Relaxed crystal structures

AgAuRu2Se5 (R3m), relaxed in r2SCAN+rVV10:
{"group": "R3m", "cell": {"a": 3.729, "c": 47.177}, "sites": [["Ag", "3a", 0, 0, 0], ["Au", "3a", 0, 0, 0.2648], ["Ru", "3a", 0, 0, 0.416], ["Ru", "3a", 0, 0, 0.5178], ["Se", "3a", 0, 0, 0.0537], ["Se", "3a", 0, 0, 0.2131], ["Se", "3a", 0, 0, 0.6313], ["Se", "3a", 0, 0, 0.7725], ["Se", "3a", 0, 0, 0.8276]]}

AgAuRu2Se5 (Pca21), relaxed in r2SCAN+rVV10:
{"group": "Pca2_1", "cell": {"a": 5.972, "b": 37.543, "c": 5.999}, "sites": [["Ru", "4a", 0.5, 0.0395, -0.006], ["Ru", "4a", 0.0001, 0.1186, -0.0059], ["Ru", "4a", 0.4998, 0.1978, -0.0062], ["Ru", "4a", -0.0042, 0.2769, 0], ["Se", "4a", 0.38, 0.0207, 0.3739], ["Se", "4a", 0.62, 0.0584, 0.6143], ["Se", "4a", 0.12, 0.0997, 0.6143], ["Se", "4a", 0.8803, 0.1376, 0.374], ["Se", "4a", 0.3796, 0.1788, 0.373], ["Se", "4a", 0.6188, 0.2163, 0.6133], ["Se", "4a", 0.119, 0.2588, 0.6158], ["Se", "4a", 0.8758, 0.2942, 0.3709], ["Se", "4a", 0.3962, 0.3392, 0.4185], ["Se", "4a", 0.4686, 0.4473, 0.8124], ["Ag", "4a", 0.5306, 0.3594, 1.0273], ["Ag", "4a", 0.5271, 0.4303, 0.2308], ["Au", "4a", 0.5552, 0.3907, 0.6102], ["Au", "4a", 0.2226, 0.5008, 0.7673]]}

AgAuRu2Se5 (Pca21), relaxed in r2SCAN+rVV10:
{"group": "Pca2_1", "cell": {"a": 5.975, "b": 36.932, "c": 5.976}, "sites": [["Ru", "4a", 0.5, 0.0402, -0.0017], ["Ru", "4a", 0.0001, 0.1206, -0.0016], ["Ru", "4a", 0.5, 0.2011, -0.0022], ["Ru", "4a", -0.0031, 0.2821, 0], ["Se", "4a", 0.3799, 0.021, 0.3783], ["Se", "4a", 0.6201, 0.0595, 0.6184], ["Se", "4a", 0.1202, 0.1014, 0.6185], ["Se", "4a", 0.88, 0.1399, 0.3784], ["Se", "4a", 0.3795, 0.1819, 0.3772], ["Se", "4a", 0.6194, 0.22, 0.6175], ["Se", "4a", 0.1182, 0.263, 0.6157], ["Se", "4a", 0.874, 0.2998, 0.3734], ["Se", "4a", 0.3873, 0.3432, 0.4085], ["Se", "4a", 0.5586, 0.3959, 0.6584], ["Au", "4a", 0.5207, 0.37, 0.0468], ["Ag", "4a", 0.2479, 0.4445, 0.4903], ["Ag", "4a", 0.7691, 0.4495, 0.4736], ["Au", "4a", 0.0005, 0.5001, 0.2328]]}

AgAuRu2Se5 (Pc), relaxed in r2SCAN+rVV10:
{"group": "Pn", "cell": {"a": 4.882, "b": 73.871, "c": 3.788, "beta": 90.14}, "sites": [["Ru", "2a", 0.5124, 0.0202, 0.4998], ["Ru", "2a", 0.0124, 0.0605, -0.0002], ["Ru", "2a", 0.5124, 0.1008, 0.4999], ["Ru", "2a", 0.0124, 0.1411, 0], ["Ru", "2a", 0.5124, 0.1814, 0.5001], ["Ru", "2a", 0.0124, 0.2217, 0.0002], ["Ru", "2a", 0.5128, 0.262, 0.5003], ["Ru", "2a", 0, 0.3021, 0], ["Se", "2a", 0.2225, 0.01, -0.0006], ["Se", "2a", 0.8023, 0.0303, 0.0002], ["Se", "2a", 0.3023, 0.0503, 0.5002], ["Se", "2a", 0.7225, 0.0706, 0.4995], ["Se", "2a", 0.2225, 0.0906, -0.0005], ["Se", "2a", 0.8023, 0.1109, 0.0003], ["Se", "2a", 0.3023, 0.1309, 0.5004], ["Se", "2a", 0.7225, 0.1512, 0.4996], ["Se", "2a", 0.2225, 0.1713, -0.0003], ["Se", "2a", 0.8023, 0.1916, 0.0005], ["Se", "2a", 0.3023, 0.2116, 0.5006], ["Se", "2a", 0.7225, 0.2319, 0.4998], ["Se", "2a", 0.223, 0.2519, -0.0001], ["Se", "2a", 0.8027, 0.2721, 0.0007], ["Se", "2a", 0.3007, 0.2924, 0.5011], ["Se", "2a", 0.7145, 0.3117, 0.5002], ["Se", "2a", 0.1633, 0.3344, 0.0119], ["Se", "2a", 0.5679, 0.3863, 0.1512], ["Se", "2a", 0.1516, 0.4384, 0.5177], ["Se", "2a", 0.651, 0.4737, 0.3343], ["Ag", "2a", 0.4885, 0.3449, 0.5188], ["Ag", "2a", 0.1446, 0.3787, 0.5501], ["Ag", "2a", 0.6909, 0.4435, 0.9086], ["Ag", "2a", 0.1867, 0.4684, -0.042], ["Au", "2a", -0.1571, 0.3593, 0.0205], ["Au", "2a", -0.1352, 0.4119, 0.3452], ["Au", "2a", 0.3653, 0.4122, 0.8161], ["Au", "2a", 0.3709, 0.4997, 0.55]]}

AgAuRu2Se5 (Pca21), no spin, relaxed in r2SCAN+rVV10:
{"group": "Pca2_1", "cell": {"a": 5.989, "b": 37.271, "c": 5.998}, "sites": [["Ru", "4a", 0.5, 0.0398, -0.0105], ["Ru", "4a", 0.0001, 0.1194, -0.0104], ["Ru", "4a", 0.4999, 0.1991, -0.0107], ["Ru", "4a", -0.0035, 0.2789, -0.0045], ["Se", "4a", 0.3799, 0.0208, 0.3695], ["Se", "4a", 0.6201, 0.0588, 0.6097], ["Se", "4a", 0.1202, 0.1004, 0.6097], ["Se", "4a", 0.8801, 0.1385, 0.3697], ["Se", "4a", 0.3794, 0.1801, 0.3685], ["Se", "4a", 0.6191, 0.2178, 0.6085], ["Se", "4a", 0.1187, 0.2606, 0.6105], ["Se", "4a", 0.8747, 0.2963, 0.3669], ["Se", "4a", 0.4009, 0.3414, 0.4105], ["Se", "4a", 0.4154, 0.4418, 0.0939], ["Ag", "4a", 0.506, 0.3629, 0.0124], ["Ag", "4a", 0.5729, 0.5112, 0.0854], ["Au", "4a", 0.5799, 0.3919, 0.6016], ["Au", "4a", 0.7535, 0.4478, 0.3401]]}

AgAuRu2Se5 (Cm), relaxed in r2SCAN+rVV10:
{"group": "Cm", "cell": {"a": 18.852, "b": 3.662, "c": 5.049, "beta": 90.43}, "sites": [["Ru", "2a", 0.5, 0, 0.5], ["Ru", "2a", 0.1565, 0, 0.0046], ["Se", "2a", 0.9564, 0, 0.7752], ["Se", "2a", 0.0377, 0, 0.1995], ["Se", "2a", 0.6171, 0, 0.7009], ["Se", "2a", 0.6947, 0, 0.2977], ["Se", "2a", 0.2798, 0, 0.8602], ["Ag", "2a", 0.8247, 0, 0.5318], ["Au", "2a", 0.3817, 0, 0.199]]}

AgAuRu2Se5 (P21/c), relaxed in r2SCAN+rVV10:
{"group": "P2_1/c", "cell": {"a": 39.941, "b": 4.897, "c": 7.066, "beta": 94.66}, "sites": [["Ag", "4e", 0.0365, 0.0666, 0.4909], ["Ag", "4e", 0.1329, 0.0119, 0.5625], ["Au", "4e", 0.0102, 0.5867, 0.3296], ["Au", "4e", 0.0831, 0.7419, 0.2869], ["Ru", "4e", 0.2215, 0.5012, 0.3829], ["Ru", "4e", 0.3012, 0.5008, 0.7007], ["Ru", "4e", 0.3807, 0.5, 0.0203], ["Ru", "4e", 0.4602, 0, 0.8401], ["Se", "4e", 0.087, 0.0952, 0.0437], ["Se", "4e", 0.173, 0.7037, 0.8156], ["Se", "4e", 0.1914, 0.1916, 0.1447], ["Se", "4e", 0.2513, 0.7052, 0.1262], ["Se", "4e", 0.2714, 0.2089, 0.4551], ["Se", "4e", 0.3308, 0.7087, 0.4462], ["Se", "4e", 0.3509, 0.2089, 0.7748], ["Se", "4e", 0.4104, 0.7088, 0.7659], ["Se", "4e", 0.4305, 0.2087, 0.0946], ["Se", "4e", 0.4899, 0.7087, 0.0857]]}
